Relaxed structures: Fd-3m La2Zr2O7(110) on Pnma CaZrO3(100)

1 cell of La2Zr2O7(110) on 2 of CaZrO3(100), with [1-10] along [010]; the film is strained by +4.9% and +3.3% in the plane and −2.4% along its normal. The learned potential PET-MAD placed the film on the substrate, for up to three pairs of terminations. DFT then relaxed up to 6 Å on each side of the interface, with the rest of the substrate held and the rest of the film rigid, and the same atoms of each slab alone.

The interface (28 Ca, 20 La, 154 O and 48 Zr atoms), relaxed in r2SCAN+rVV10:
250
Lattice="0 7.9986 0 -11.1439 0 0 0 0 53.76" pbc="T T F"
O -7.447 3.867 7.345
O -1.875 3.867 7.345
O -7.447 0.136 7.351
O -1.875 0.136 7.351
O -10.604 2.001 7.841
O -5.032 2.001 7.841
Ca -8.235 6.001 8.025
Ca -2.663 6.001 8.025
Zr -5.74 0.099 8.264
Zr -0.168 0.099 8.264
Ca -8.427 2.005 8.302
Ca -2.855 2.005 8.302
Zr -5.74 3.903 8.26
Zr -0.169 3.903 8.26
O -5.898 6 8.305
O -0.326 6 8.305
O -9.444 4.42 9.328
O -3.872 4.42 9.328
O -9.447 7.573 9.332
O -3.875 7.573 9.332
O -6.574 0.414 10.027
O -1.002 0.414 10.027
O -6.575 3.583 10.023
O -1.003 3.583 10.023
O -8.951 2 10.791
O -3.379 2 10.791
Ca -11.039 6 10.75
Ca -5.467 6 10.75
Zr -8.397 0.003 11.045
Zr -2.825 0.003 11.045
Zr -8.396 3.997 11.046
Zr -2.824 3.997 11.046
O -7.754 5.998 11.24
O -2.182 5.998 11.24
Ca -5.647 2.001 11.436
Ca -0.075 2.001 11.436
O -10.028 4.466 12.235
O -4.456 4.466 12.235
O -10.027 7.531 12.237
O -4.455 7.531 12.237
O -7.261 0.454 12.801
O -1.69 0.454 12.801
O -7.261 3.545 12.801
O -1.69 3.545 12.801
O -10.546 2 13.713
O -4.975 2 13.713
Ca -8.433 5.999 13.65
Ca -2.861 5.999 13.65
Zr -5.572 0 13.952
Zr 0 0 13.952
Zr -5.572 3.999 13.952
Zr 0 3.999 13.952
O -6.169 5.999 14.191
O -0.597 5.999 14.191
Ca -8.283 2 14.254
Ca -2.711 2 14.254
O -9.454 4.454 15.103
O -3.882 4.454 15.103
O -9.454 7.544 15.103
O -3.882 7.544 15.103
O -6.668 0.454 15.684
O -1.096 0.454 15.684
O -6.668 3.545 15.684
O -1.096 3.545 15.684
Ca -11.069 5.999 16.533
Ca -5.497 5.999 16.533
O -8.955 2 16.596
O -3.383 2 16.596
Zr -8.358 0 16.835
Zr -2.786 0 16.835
Zr -8.358 3.999 16.835
Zr -2.786 3.999 16.835
Ca -5.647 2 17.137
Ca -0.075 2 17.137
O -7.761 5.999 17.074
O -2.189 5.999 17.074
O -10.047 4.454 17.986
O -4.476 4.454 17.986
O -10.047 7.544 17.986
O -4.476 7.544 17.986
O -7.261 0.454 18.567
O -1.69 0.454 18.567
O -7.261 3.545 18.567
O -1.69 3.545 18.567
Ca -8.433 5.999 19.416
Ca -2.861 5.999 19.416
O -10.546 2 19.479
O -4.975 2 19.479
Zr -5.572 0 19.718
Zr 0 0 19.718
Zr -5.572 3.999 19.718
Zr 0 3.999 19.718
Ca -8.283 2 20.02
Ca -2.711 2 20.02
O -6.169 5.999 19.956
O -0.597 5.999 19.956
O -9.454 4.454 20.869
O -3.882 4.454 20.869
O -9.454 7.544 20.869
O -3.882 7.544 20.869
O -6.698 0.493 21.421
O -6.707 3.534 21.435
O -1.075 0.437 21.47
O -1.087 3.546 21.472
Ca -5.507 5.959 22.243
Ca -11.068 5.994 22.256
O -9.036 2.006 22.361
O -3.324 1.982 22.375
Zr -8.328 0.018 22.598
Zr -8.348 3.974 22.613
Zr -2.78 3.994 22.648
Zr -2.773 7.989 22.603
O -2.186 5.983 22.829
Ca -5.604 2.041 22.864
O -7.787 6.01 22.866
Ca -0.131 1.987 22.96
O -4.62 4.287 23.554
O -4.566 7.575 23.583
O -10.095 4.458 23.79
O -10.059 7.525 23.765
O -7.295 0.617 24.265
O -1.704 0.341 24.407
O -7.374 3.573 24.359
O -1.722 3.578 24.429
Ca -2.699 6.142 25.16
O -5.008 2.019 25.311
Ca -8.431 5.881 25.318
Zr -5.613 7.968 25.313
Zr -5.57 4.045 25.412
O -10.806 1.963 25.451
Zr -11.005 4.06 25.498
Zr -10.943 7.886 25.486
O -6.264 6.035 25.686
Ca -2.798 1.947 25.763
O -0.549 5.983 25.857
Ca -8.289 1.986 25.993
O -3.944 4.738 26.291
O -3.872 7.737 26.339
O -9.381 4.107 26.634
O -9.346 7.702 26.622
O -6.595 0.44 27.155
O -6.51 3.423 27.197
La -4.93 6.121 27.913
Zr -5.296 1.82 27.972
O -3.441 2.731 27.961
O -4.396 0.209 28.936
La -8.275 3.865 29.156
La -8.405 7.626 29.176
O -2.986 5.694 29.292
O -9.311 1.75 29.434
O -9.781 5.757 29.432
O -6.737 5.774 29.469
O -6.285 2.161 29.612
Zr -2.495 3.57 29.608
O -1.643 1.615 29.684
Zr -2.566 7.773 29.815
O -0.949 4.022 30.897
O -3.821 3.336 31.002
O -1.002 7.29 31.027
La -10.751 1.754 31.242
Zr -10.716 5.706 31.289
Zr -5.325 1.692 31.433
O -3.773 7.937 31.35
La -5.498 5.713 31.49
O -9.35 4.096 31.635
O -6.553 0.087 31.732
O -9.38 7.316 31.655
O -6.431 3.352 31.945
O -8.894 1.703 33.237
O -4.325 1.714 33.232
O -1.086 1.705 33.232
Zr -8.011 3.708 33.232
La -2.438 3.708 33.232
O -7.127 5.709 33.231
O -3.793 5.709 33.232
O -0.56 5.691 33.233
Zr -8.011 7.706 33.234
La -2.441 7.707 33.231
O -6.615 0.08 34.772
O -6.609 3.335 34.774
O -9.413 4.079 34.769
O -9.405 7.33 34.776
La -10.797 1.707 35.092
Zr -5.226 1.708 35.094
Zr -10.797 5.707 35.094
La -5.226 5.707 35.09
O -3.841 0.077 35.415
O -3.833 3.33 35.414
O -1.044 4.084 35.417
O -1.036 7.338 35.414
O -9.365 1.71 36.953
O -6.132 1.692 36.954
O -1.555 1.709 36.953
La -8.013 3.708 36.953
Zr -2.439 3.707 36.955
O -9.897 5.714 36.953
O -6.658 5.704 36.953
O -3.322 5.703 36.959
La -8.01 7.707 36.954
Zr -2.439 7.707 36.953
O -3.842 0.08 38.491
O -3.833 3.33 38.497
O -1.043 4.08 38.493
O -1.037 7.334 38.495
La -10.798 1.708 38.812
Zr -5.225 1.708 38.815
Zr -10.798 5.708 38.815
La -5.225 5.706 38.813
O -6.616 0.085 39.139
O -6.608 3.339 39.135
O -9.413 4.077 39.137
O -9.405 7.33 39.136
O -8.894 1.703 40.68
O -4.325 1.714 40.675
O -1.086 1.705 40.675
Zr -8.011 3.708 40.675
La -2.438 3.708 40.675
O -7.127 5.709 40.674
O -3.793 5.709 40.675
O -0.56 5.691 40.675
Zr -8.011 7.706 40.676
La -2.441 7.707 40.674
O -6.599 0.071 42.188
O -6.598 3.355 42.199
O -9.421 4.081 42.175
O -9.371 7.288 42.201
Zr -5.347 1.703 42.421
La -5.326 5.671 42.458
La -10.835 1.804 42.747
Zr -10.688 5.69 42.714
O -3.893 0.041 42.765
O -3.912 3.402 42.768
O -1.008 4.113 43.095
O -1.009 7.279 43.07
O -1.832 1.718 44.204
Zr -2.619 7.811 44.246
O -9.183 1.712 44.266
O -6.119 1.699 44.304
Zr -2.688 3.628 44.294
O -9.539 5.703 44.417
O -6.436 5.752 44.432
La -8.04 7.675 44.371
La -7.953 3.691 44.48
O -3.308 5.72 44.477
O -3.812 0.086 45.884
O -3.847 3.143 45.86
Zr -5.413 1.746 46.112
La -5.043 6.092 46.19
O -6.657 3.256 46.445
O -6.439 7.91 46.407

The strained slab of Fd-3m La2Zr2O7(110) alone (20 La, 70 O and 20 Zr atoms), relaxed in r2SCAN+rVV10:
110
Lattice="0 7.9986 0 -11.1439 0 0 0 0 32" pbc="T T F"
O -6.658 3.257 6.528
O -6.447 7.916 6.576
Zr -5.428 1.756 6.848
La -5.059 6.077 6.784
O -3.795 0.068 7.064
O -3.846 3.139 7.105
La -7.968 3.696 8.497
O -6.481 5.723 8.524
O -3.364 5.703 8.506
O -9.521 5.692 8.554
La -8.045 7.655 8.597
O -9.195 1.698 8.673
O -6.113 1.697 8.658
Zr -2.696 3.623 8.677
Zr -2.622 7.809 8.715
O -1.839 1.709 8.782
O -1.01 4.105 9.864
O -1.01 7.249 9.875
O -3.905 0.025 10.195
La -10.825 1.808 10.23
O -3.92 3.396 10.2
Zr -10.693 5.686 10.251
Zr -5.347 1.691 10.538
La -5.312 5.661 10.485
O -6.61 0.063 10.758
O -6.605 3.342 10.756
O -9.43 4.048 10.77
O -9.387 7.287 10.763
O -8.892 1.693 12.287
O -4.323 1.704 12.282
O -1.084 1.694 12.281
Zr -8.008 3.697 12.282
La -2.436 3.697 12.282
O -7.125 5.698 12.281
O -3.791 5.699 12.282
O -0.558 5.68 12.282
Zr -8.009 7.696 12.284
La -2.438 7.696 12.281
O -6.613 0.069 13.821
O -6.607 3.324 13.824
O -9.411 4.068 13.819
O -9.403 7.319 13.825
La -10.795 1.696 14.142
Zr -5.224 1.698 14.144
Zr -10.795 5.696 14.144
La -5.224 5.697 14.14
O -3.839 0.067 14.465
O -3.831 3.32 14.464
O -1.042 4.074 14.467
O -1.034 7.327 14.464
O -9.363 1.699 16.003
O -6.13 1.681 16.004
O -1.553 1.699 16.003
La -8.01 3.697 16.003
Zr -2.437 3.696 16.005
O -9.895 5.703 16.003
O -6.656 5.693 16.003
O -3.32 5.692 16.009
La -8.008 7.696 16.004
Zr -2.436 7.696 16.003
O -3.839 0.069 17.541
O -3.831 3.32 17.547
O -1.041 4.069 17.543
O -1.035 7.323 17.545
La -10.796 1.697 17.862
Zr -5.223 1.697 17.865
Zr -10.796 5.697 17.865
La -5.223 5.695 17.863
O -6.614 0.074 18.189
O -6.606 3.328 18.185
O -9.411 4.066 18.187
O -9.403 7.319 18.185
O -8.892 1.693 19.73
O -4.323 1.704 19.725
O -1.084 1.694 19.724
Zr -8.008 3.697 19.725
La -2.436 3.697 19.725
O -7.125 5.698 19.724
O -3.791 5.699 19.725
O -0.558 5.68 19.725
Zr -8.009 7.696 19.726
La -2.438 7.696 19.724
O -6.597 0.061 21.238
O -6.596 3.344 21.249
O -9.419 4.071 21.225
O -9.369 7.277 21.251
Zr -5.345 1.692 21.471
La -5.324 5.66 21.507
O -3.891 0.031 21.815
La -10.833 1.793 21.797
O -3.91 3.391 21.817
Zr -10.685 5.679 21.764
O -1.006 4.102 22.145
O -1.006 7.268 22.12
O -9.181 1.701 23.316
O -1.83 1.707 23.254
Zr -2.685 3.618 23.343
Zr -2.617 7.801 23.296
O -6.117 1.688 23.354
La -8.038 7.664 23.421
La -7.951 3.68 23.53
O -9.537 5.692 23.466
O -6.433 5.741 23.482
O -3.305 5.709 23.527
O -3.81 0.075 24.934
O -3.845 3.132 24.91
Zr -5.411 1.735 25.162
La -5.041 6.081 25.24
O -6.655 3.245 25.494
O -6.437 7.899 25.457
